Relaxed surfaces of Ra7Ba25O32 (R-3m)

Miller indices refer to the conventional cell with roughly a = 15.8 Å, c = 19.4 Å. A slab's termination, or an adsorbate's site, needn't be the most stable one. Unless it was free, the lattice is the bulk crystal's, which may come from another functional.

A (10-11) slab (25 Ba, 32 O and 7 Ra atoms), relaxed in r2SCAN with the first 32 atoms held:
64
Lattice="11.172 0 0 -0.0032 11.172 0 0 0 24.3384" pbc="T T F"
O 5.619 0.008 10.808
Ba 8.359 0.019 10.819
O 11.131 0.041 10.844
O 2.819 2.841 10.847
Ba 5.603 2.804 10.809
O 8.357 2.814 10.819
Ba 11.152 2.813 10.819
Ba 2.807 5.584 10.809
O 5.593 5.578 10.8
Ba 8.367 5.568 10.809
O 11.163 5.552 10.808
O 2.843 8.326 10.821
Ra 0 8.359 10.813
Ba 5.586 8.364 10.809
O 8.328 8.352 10.847
Ra 2.809 11.17 10.813
O 8.369 0.008 13.558
Ba 2.807 2.804 13.589
O 5.593 2.795 13.583
Ba 8.367 2.805 13.573
O 11.163 2.803 13.558
Ba 0 5.584 13.589
O 2.797 5.59 13.595
Ba 5.586 5.584 13.589
O 8.375 5.578 13.583
O 0.009 8.366 13.62
Ba 2.805 8.364 13.605
O 5.579 8.374 13.595
Ba 8.365 8.365 13.589
Ba -0.002 11.17 13.589
O 2.803 11.16 13.62
Ba 5.584 11.17 13.589
Ra 11.16 0.012 8
Ra 2.814 2.814 8.001
Ra 8.356 8.357 8.001
Ba 8.361 2.811 8.102
Ba 0 5.57 8.102
Ba 5.587 5.584 8.123
O 0.032 8.33 8.136
Ba 2.82 8.349 8.064
O 2.839 11.137 8.136
Ba 5.599 11.171 8.102
O 8.337 0.028 8.194
O 5.619 2.802 8.206
O 11.144 2.835 8.194
O 2.813 5.614 8.196
O 8.368 5.552 8.206
O 5.556 8.358 8.196
O 2.839 2.815 16.184
O 8.332 2.839 16.182
O 0.015 5.62 16.18
O 5.575 5.595 16.173
O 8.354 8.332 16.184
O 2.814 8.355 16.189
O 0.038 11.131 16.185
O 5.549 11.156 16.18
Ba 5.575 2.808 16.281
Ba 2.809 5.598 16.287
Ba 8.362 5.597 16.281
Ba 0.016 8.361 16.283
Ba 5.572 8.362 16.287
Ba 2.808 11.154 16.283
Ra 0.013 2.807 16.371
Ra 8.362 11.158 16.371

A (01-12) slab (50 Ba, 64 O and 14 Ra atoms), relaxed in r2SCAN with the first 48 atoms held:
128
Lattice="11.172 0 0 0 15.7973 0 0 0 31.7517" pbc="T T F"
Ra 2.809 1.987 13.913
O 5.616 1.976 13.916
Ba 8.356 1.976 13.931
Ba 2.805 5.944 13.902
O 5.579 5.931 13.902
Ba 8.365 5.933 13.892
O 0.009 5.954 13.914
O 0.009 9.843 13.914
Ba 2.805 9.853 13.902
O 5.579 9.867 13.902
Ba 8.365 9.864 13.892
Ra 2.809 13.81 13.913
O 5.616 13.821 13.916
Ba 8.356 13.822 13.931
O 11.128 1.978 13.965
O 11.128 13.819 13.965
Ba 0.02 7.899 15.844
O 2.815 7.899 15.843
O 8.353 7.899 15.804
O 2.816 0 15.947
Ba 5.6 0 15.895
O 8.354 0 15.909
Ba 11.149 0 15.908
Ba 5.584 3.949 15.876
O 8.366 3.92 15.861
Ba 11.17 3.949 15.876
O 2.803 3.978 15.891
Ba 5.569 7.899 15.857
O 2.803 11.819 15.891
Ba 5.584 11.848 15.876
Ba 11.17 11.848 15.876
O 8.366 11.877 15.861
O 11.16 1.944 17.837
O 5.59 1.968 17.85
Ba 8.363 1.954 17.849
O 0.041 5.92 17.787
Ba 2.813 5.923 17.82
O 5.552 5.923 17.836
Ra 8.359 5.912 17.839
O 0.041 9.877 17.787
Ba 2.813 9.874 17.82
O 5.552 9.875 17.836
Ra 8.359 9.885 17.839
O 5.59 13.829 17.85
Ba 8.363 13.843 17.849
O 11.16 13.853 17.837
Ba 2.803 1.966 17.86
Ba 2.803 13.832 17.86
Ba 11.122 3.845 8.076
Ba 5.529 7.883 8.122
Ba 11.14 7.912 8.103
Ba 5.609 11.95 8.152
O 8.537 7.884 8.343
O 7.834 11.896 8.337
O 8.893 3.874 8.356
O 2.937 7.908 8.362
O 0.134 5.907 9.685
Ba 8.246 5.872 9.749
O 5.499 9.879 9.743
Ra 8.059 2.003 9.843
Ba 8.462 9.899 9.768
O 0.354 2.255 9.89
Ra 8.629 13.768 9.851
Ba 2.86 6.033 10.042
O 5.533 6.273 9.989
O 0.065 9.505 9.983
Ba 2.727 9.753 10.043
O 5.363 13.571 9.99
Ba 2.977 1.997 10.085
Ba 2.684 13.813 10.092
O 0.131 13.799 10.284
O 5.5 2.01 10.355
O 2.835 15.791 11.667
Ra 11.096 0.118 11.806
O 2.848 11.923 11.838
Ba 5.658 15.706 11.844
O 8.315 3.81 11.891
O 2.847 3.886 11.853
Ba 5.62 4 11.928
Ra 11.088 3.986 11.873
O 2.79 7.899 11.909
Ba 5.655 11.844 11.908
Ra 11.137 11.768 11.891
O 8.356 11.976 11.897
O 8.329 15.788 11.892
Ba 5.688 7.943 11.96
Ba 11.054 7.853 11.958
O 8.374 7.897 12.095
O 2.795 15.796 19.656
Ba 5.481 0.044 19.792
O 8.379 0 19.842
Ba 5.514 3.945 19.843
Ba 5.548 11.899 19.824
Ba 0.114 15.752 19.793
Ra 0.032 3.869 19.861
O 8.321 4.025 19.913
O 2.813 4.077 19.855
Ba 5.511 7.807 19.908
O 2.84 7.889 19.86
Ra 0.073 8.017 19.946
O 2.854 11.709 19.861
O 8.322 11.785 19.898
Ra 0.081 11.885 19.879
O 8.334 7.892 20.085
O 5.669 9.909 21.397
O 11.037 5.901 21.468
Ba 8.442 1.854 21.708
Ba 8.485 5.915 21.66
Ba 8.192 9.896 21.666
Ba 8.309 13.932 21.71
O 11.104 1.607 21.769
O 5.805 5.672 21.762
O 5.635 14.172 21.763
Ra 2.539 5.869 21.901
Ra 3.11 9.902 21.909
O 10.815 10.154 21.862
Ba 2.707 2 21.984
O 5.67 1.981 22.009
Ba 2.922 13.771 22.003
O 11.035 13.806 22.067
O 8.231 0.009 23.389
O 3.334 3.997 23.415
O 2.276 11.773 23.396
O 2.631 15.782 23.408
Ba 0.029 0.014 23.649
Ba 5.56 4.052 23.599
Ba 5.64 15.782 23.63
Ba 0.047 11.743 23.676

A (10-11) slab (25 Ba, 32 O and 7 Ra atoms), relaxed in r2SCAN with the first 32 atoms held:
64
Lattice="11.172 0 0 -0.0032 11.172 0 0 0 24.3806" pbc="T T F"
Ra 0 0 10.803
Ba 5.586 0 10.803
O 8.331 0.043 10.847
Ra 2.809 2.81 10.803
O 5.616 2.805 10.813
Ba 8.356 2.815 10.825
O 11.128 2.841 10.847
Ba -0.002 5.586 10.803
O 2.803 5.617 10.794
Ba 5.584 5.586 10.803
O 8.366 5.555 10.813
O 0.041 8.331 10.76
Ba 2.813 8.357 10.782
O 5.552 8.367 10.794
Ra 8.359 8.362 10.803
O 2.838 11.129 10.76
Ra 2.809 0.001 13.614
O 5.616 0.011 13.608
Ba 8.356 0.022 13.619
O 11.128 0.044 13.645
O 2.816 2.844 13.647
Ba 5.6 2.807 13.61
O 8.354 2.817 13.62
Ba 11.149 2.816 13.619
Ba 2.803 5.587 13.609
O 5.59 5.581 13.6
Ba 8.363 5.571 13.61
O 11.16 5.556 13.608
O 2.84 8.329 13.621
Ra -0.003 8.363 13.614
Ba 5.583 8.367 13.609
O 8.325 8.355 13.647
Ra 8.352 -0.001 7.982
Ra 0 2.82 7.982
O 2.842 2.819 8.136
Ba 5.582 2.814 8.092
Ba 2.81 5.607 8.083
Ba 8.356 5.589 8.092
Ba 0.025 8.349 8.072
O 8.351 8.329 8.136
Ba 5.563 8.36 8.083
O 0.043 11.126 8.138
Ba 2.82 11.144 8.072
O 8.333 2.838 8.182
O 0.023 5.612 8.194
O 5.585 5.586 8.21
O 2.815 8.355 8.173
O 5.557 11.147 8.194
O 0.036 2.753 16.215
O 5.633 2.754 16.201
O 2.841 5.541 16.209
O 8.416 5.539 16.201
O 5.629 8.33 16.209
O 8.416 11.135 16.215
Ba 5.592 0.007 16.326
Ba 11.15 0.022 16.33
Ba 2.794 2.816 16.316
Ba 8.367 2.804 16.315
Ba 5.582 5.588 16.301
Ba 11.163 5.58 16.326
O 0.058 8.313 16.259
Ba 8.354 8.377 16.316
O 2.856 11.111 16.259
Ba 2.801 8.369 16.352

A (11-23) slab (75 Ba, 96 O and 21 Ra atoms), relaxed in r2SCAN with the first 64 atoms held:
192
Lattice="11.172 0 0 -0.0032 24.9784 0 0 0 29.7869" pbc="T T F"
Ba 0.002 2.497 13.015
O 2.806 2.474 13.038
Ba 5.588 2.497 13.015
O 8.369 2.52 12.991
Ba 2.807 8.736 13.026
O 5.593 8.735 13.015
Ba 8.367 8.722 13.02
O 11.163 8.708 13.011
Ra 0 14.986 13.015
O 2.841 14.967 12.957
Ba 5.586 14.986 13.015
O 5.579 21.238 13.014
Ba 8.365 21.237 13.003
O 0.009 21.264 13.018
Ba 2.805 21.251 13.01
O 8.331 15.006 13.073
O 11.163 5.02 14.241
Ba 0.02 23.719 14.234
O 2.815 23.719 14.233
Ba 5.569 23.723 14.246
O 8.353 23.706 14.196
Ba 2.807 5.006 14.27
O 5.593 5.001 14.26
Ba 8.367 5.014 14.256
Ra 0 11.217 14.272
O 2.843 11.183 14.263
Ba 5.586 11.223 14.27
O 8.328 11.195 14.298
Ra 2.809 17.5 14.272
O 5.616 17.49 14.278
Ba 8.356 17.495 14.293
O 11.128 17.508 14.324
O 0.044 1.231 15.451
Ba 2.816 1.24 15.484
O 5.556 1.245 15.498
Ra 8.363 1.256 15.498
Ba 0 7.493 15.513
O 2.797 7.496 15.521
Ba 5.586 7.493 15.513
O 8.375 7.49 15.505
Ra 2.809 13.73 15.528
O 5.616 13.741 15.528
Ba 8.356 13.747 15.543
Ba -0.002 19.982 15.513
O 2.803 20.015 15.518
Ba 5.584 19.982 15.513
O 8.366 19.95 15.508
O 11.128 13.755 15.575
O 2.843 3.791 16.728
O 0.041 22.457 16.702
Ba 2.813 22.47 16.733
O 5.552 22.474 16.748
Ra 0 3.77 16.755
Ba 5.586 3.764 16.757
O 8.328 3.803 16.763
O 0.009 9.967 16.785
Ba 2.805 9.972 16.77
O 5.579 9.985 16.766
Ba 8.365 9.98 16.757
Ba 5.6 16.242 16.78
O 8.354 16.246 16.793
Ba 11.149 16.246 16.792
O 2.816 16.258 16.83
Ra 8.359 22.465 16.755
Ra 11.075 5.174 8.025
Ba 5.629 5.169 8.125
Ba 2.837 11.424 8.122
Ba 8.426 11.387 8.086
Ba 0.093 17.721 8.059
Ba 5.585 17.722 8.09
Ba 2.903 23.853 8.131
Ba 8.346 23.872 8.134
O 2.961 5.168 8.28
O 11.068 11.409 8.334
O 2.685 17.718 8.322
O 8.191 17.745 8.281
O 10.946 23.852 8.335
O 8.397 5.191 8.356
O 5.454 11.421 8.356
O 5.476 23.9 8.378
Ra 0.002 1.207 9.26
Ra 2.798 7.482 9.273
O 8.369 13.498 9.312
Ba 0.035 13.659 9.328
Ba 5.594 13.668 9.348
Ba 8.38 19.95 9.336
O 2.837 0.969 9.37
O 8.33 1.03 9.394
Ba 5.604 1.178 9.399
O 5.625 7.301 9.421
O 11.127 7.306 9.392
Ba 8.36 7.439 9.426
O 2.804 13.539 9.372
O -0.002 19.817 9.354
O 5.578 19.817 9.414
Ba 2.83 19.949 9.386
O 0.028 16.333 10.199
O 11.111 3.899 10.33
Ba 0.009 9.901 10.348
O 2.801 10.136 10.346
O 8.372 10.062 10.293
Ba 2.813 16.131 10.303
Ra 8.375 16.146 10.298
O 5.531 16.351 10.275
Ba 11.167 22.383 10.334
O 2.778 22.577 10.35
Ra 2.796 3.65 10.358
Ba 8.368 3.654 10.402
O 5.625 3.845 10.354
Ba 5.587 9.899 10.362
Ba 5.598 22.381 10.415
O 8.335 22.571 10.37
O 0.011 0.136 11.748
O 0.048 12.569 11.696
O 2.846 18.881 11.741
O 8.349 18.864 11.734
O 5.588 0.102 11.793
Ba 0 6.216 11.804
Ba 5.574 6.206 11.811
O 8.361 6.341 11.81
O 2.799 6.357 11.763
Ba 2.826 12.441 11.785
Ra 8.373 12.423 11.8
O 5.572 12.603 11.752
Ra 0.002 18.702 11.795
Ba 5.605 18.69 11.791
Ba 2.787 24.931 11.796
Ba 8.397 24.934 11.792
Ra 0.018 0.047 17.997
Ba 5.55 0.042 18.003
O 0.008 6.219 18.005
O 5.575 6.172 17.988
Ba 2.806 6.31 17.961
Ba 8.36 6.3 17.967
O 2.797 12.36 18.013
O 8.38 12.366 18.024
Ba 5.605 12.518 17.977
Ba 11.158 12.523 18.002
O 5.589 18.649 17.987
O 11.155 18.638 18.009
Ba 2.787 18.774 17.976
Ba 8.367 18.76 17.97
O 2.815 24.833 18.066
O 8.329 24.904 18.078
Ba 8.355 2.594 19.434
O 8.366 8.605 19.414
O 2.8 8.653 19.408
Ba 0.009 8.83 19.382
Ba 5.576 8.838 19.391
O 0.015 14.884 19.446
O 5.591 14.888 19.411
Ba 2.795 15.078 19.394
Ba 8.375 15.069 19.427
Ra 0.005 21.309 19.447
Ba 5.573 21.296 19.418
O 5.637 2.405 19.469
Ra 2.799 2.592 19.47
O 2.863 21.044 19.475
O 8.355 21.086 19.506
O 11.126 2.413 19.566
Ba -0.001 5.091 20.381
Ba 5.574 5.078 20.372
O 8.373 5.192 20.367
O 2.793 5.251 20.374
Ba 2.802 11.295 20.386
O 5.557 11.447 20.366
O 0.039 11.456 20.396
Ba 5.578 17.52 20.353
Ba 11.152 17.528 20.394
O 2.81 17.633 20.352
O 8.375 17.666 20.355
Ba 8.333 23.782 20.424
O 5.622 23.923 20.392
Ra 8.382 11.254 20.501
O 11.12 23.968 20.479
Ra 2.797 23.731 20.574
O 0.041 7.315 21.416
O 5.564 7.309 21.404
O 2.817 13.547 21.425
O 5.696 19.741 21.424
O 3.038 1.073 21.531
O 8.463 1.054 21.468
O 8.296 13.602 21.451
O 0.178 19.714 21.474
Ba 2.789 7.346 21.635
Ba 5.559 13.578 21.636
Ba 5.622 1.078 21.695
Ba 11.025 1.088 21.736
Ra 8.37 7.325 21.729
Ba 2.799 19.708 21.674
Ba 8.297 19.751 21.668
Ra 0.053 13.602 21.752

A (21-31) slab (75 Ba, 96 O and 21 Ra atoms), relaxed in r2SCAN with the first 64 atoms held:
192
Lattice="11.172 0 0 0.0095 24.9841 0 0 0 29.7151" pbc="T T F"
O 0.044 1.31 13.003
Ba 2.816 1.279 12.99
O 5.556 1.264 12.986
Ra 8.363 1.257 12.995
Ba 0.003 7.496 12.979
O 2.8 7.488 12.977
Ba 5.589 7.496 12.979
O 8.378 7.504 12.982
Ra 2.816 13.734 12.964
O 5.623 13.727 12.973
Ba 8.362 13.713 12.969
O 11.134 13.682 12.956
Ba 0.008 19.988 12.979
O 2.813 19.964 13.002
Ba 5.594 19.988 12.979
O 8.375 20.011 12.957
O 0.012 4.994 14.195
Ba 2.809 5.002 14.208
O 5.582 4.998 14.221
Ba 8.369 5.009 14.223
O 2.822 11.176 14.206
Ba 5.606 11.226 14.222
O 8.361 11.212 14.218
Ba 11.156 11.213 14.218
Ba 2.823 17.519 14.237
O 5.562 17.505 14.232
Ra 8.369 17.505 14.221
O 0.05 17.552 14.245
Ba 5.595 23.73 14.246
Ra 0.009 23.728 14.252
O 2.853 23.736 14.285
O 8.338 23.701 14.273
O 2.806 2.494 15.445
Ba 0.002 2.499 15.477
Ba 5.588 2.499 15.477
O 8.369 2.504 15.51
Ba 2.81 8.74 15.466
O 5.596 8.749 15.471
Ba 8.37 8.753 15.458
O 11.166 8.768 15.453
O 8.337 14.933 15.458
Ra 0.006 14.991 15.477
O 2.848 15.049 15.497
Ba 5.592 14.991 15.477
O 0.019 21.215 15.502
Ba 2.815 21.229 15.496
O 5.589 21.234 15.483
Ba 8.375 21.243 15.489
O 5.593 0 16.733
O 8.332 6.247 16.67
Ra 0.003 6.255 16.703
O 2.847 6.281 16.682
Ba 5.589 6.253 16.709
O 11.134 12.431 16.709
Ra 2.816 12.478 16.734
O 5.623 12.478 16.723
Ba 8.362 12.464 16.717
Ba 0.029 18.769 16.736
O 2.824 18.77 16.737
Ba 5.578 18.757 16.732
O 8.362 18.807 16.749
Ba 2.816 24.974 16.732
Ba 8.376 24.98 16.746
O 11.163 0.004 16.759
Ra 2.818 23.524 7.921
Ra 8.326 11.101 7.991
Ba 11.122 17.28 8.046
Ba 0.021 4.862 8.11
Ba 5.494 4.872 8.108
Ba 2.818 11.068 8.101
Ba 5.567 17.294 8.088
Ba 8.367 23.483 8.069
O 11.164 23.481 8.244
O 2.925 4.838 8.338
O 8.571 4.893 8.301
O 0.127 11.096 8.29
O 5.603 11.053 8.329
O 2.951 17.28 8.296
O 8.509 17.279 8.305
O 5.658 23.509 8.298
Ra 8.359 2.553 9.217
Ra 11.16 8.754 9.242
O 0.045 2.746 9.333
Ba 2.8 15.045 9.299
Ba 8.353 15.038 9.337
O 0.021 15.171 9.309
Ba 5.595 21.269 9.348
Ba 11.169 21.257 9.315
O 2.817 21.39 9.313
Ba 2.796 2.578 9.364
O 5.554 2.737 9.352
Ba 5.581 8.807 9.379
O 2.836 8.936 9.381
O 8.334 8.964 9.366
O 5.595 15.179 9.368
O 8.372 21.385 9.37
O 0.015 18.639 10.224
O 2.861 24.894 10.172
Ra 0.002 0.092 10.286
Ba 5.588 0.08 10.286
O 5.593 6.15 10.321
Ba 8.373 6.327 10.344
O 2.828 12.394 10.293
O 8.386 12.393 10.277
Ba 5.586 12.581 10.345
Ba 11.172 12.581 10.294
O 5.616 18.628 10.283
Ba 2.8 18.802 10.294
Ba 8.38 18.829 10.293
O 8.361 24.817 10.254
O 0.048 6.128 10.368
Ba 2.796 6.351 10.376
O 8.361 3.709 11.689
O 11.168 9.867 11.717
O 8.334 16.105 11.696
O 2.832 16.182 11.673
O 11.142 22.332 11.697
O 5.621 22.367 11.73
O 2.808 3.657 11.759
Ba 5.581 3.797 11.769
Ba 11.169 3.803 11.772
O 5.587 9.897 11.762
Ba 2.776 10.022 11.77
Ba 8.39 10.03 11.754
Ba 5.581 16.288 11.756
Ra 11.17 16.29 11.751
Ra 2.811 22.535 11.754
Ba 8.371 22.5 11.765
Ba 8.373 3.683 17.946
Ba 5.584 9.943 17.936
Ba 11.166 9.95 17.935
Ba 5.6 22.441 17.923
Ba 11.176 22.443 17.949
O 2.803 22.587 17.943
Ra 2.794 3.695 17.954
O 11.128 3.811 18.02
O 5.622 3.856 17.96
O 2.801 10.035 18.002
O 8.368 10.088 17.963
Ba 2.812 16.23 17.956
Ra 8.365 16.2 17.959
O 0.041 16.397 18.01
O 5.556 16.368 17.98
O 8.389 22.587 17.955
Ba 5.592 1.137 19.367
Ba 11.164 1.152 19.391
O 8.362 1.323 19.388
Ba 2.807 7.437 19.404
Ra 8.367 7.4 19.379
O 5.565 7.626 19.45
O 0.051 7.67 19.443
Ba 5.59 13.671 19.433
Ra 11.175 13.665 19.439
Ba 2.805 19.91 19.377
Ba 8.385 19.909 19.378
O 0.028 20.108 19.419
O 5.608 20.1 19.391
O 2.814 1.305 19.458
O 2.864 13.882 19.486
O 8.359 13.864 19.543
O 0.018 11.04 20.346
O 5.587 11.058 20.326
O 2.822 17.34 20.344
O 0.01 23.533 20.329
O 5.602 23.547 20.305
Ba 2.802 23.668 20.329
Ba 8.387 23.676 20.338
O 8.337 4.735 20.379
O 2.833 4.786 20.422
Ba 5.592 4.922 20.367
Ba 2.798 11.181 20.365
Ba 8.355 11.195 20.357
O 8.384 17.34 20.394
Ba 0.01 17.469 20.395
Ba 5.569 17.474 20.368
Ra 11.161 4.962 20.498
O 11.137 2.619 21.432
O 5.624 2.67 21.387
O 2.922 8.969 21.409
O 8.489 8.993 21.435
O 5.708 15.241 21.416
O 2.882 21.439 21.384
O 8.37 21.451 21.383
O 0.165 15.268 21.469
Ba 8.34 2.618 21.617
Ba 5.55 8.958 21.635
Ba 11.149 8.972 21.638
Ba 5.595 21.44 21.597
Ra 2.83 2.611 21.75
Ba 2.796 15.24 21.657
Ba 8.314 15.245 21.693
Ra 11.176 21.411 21.711
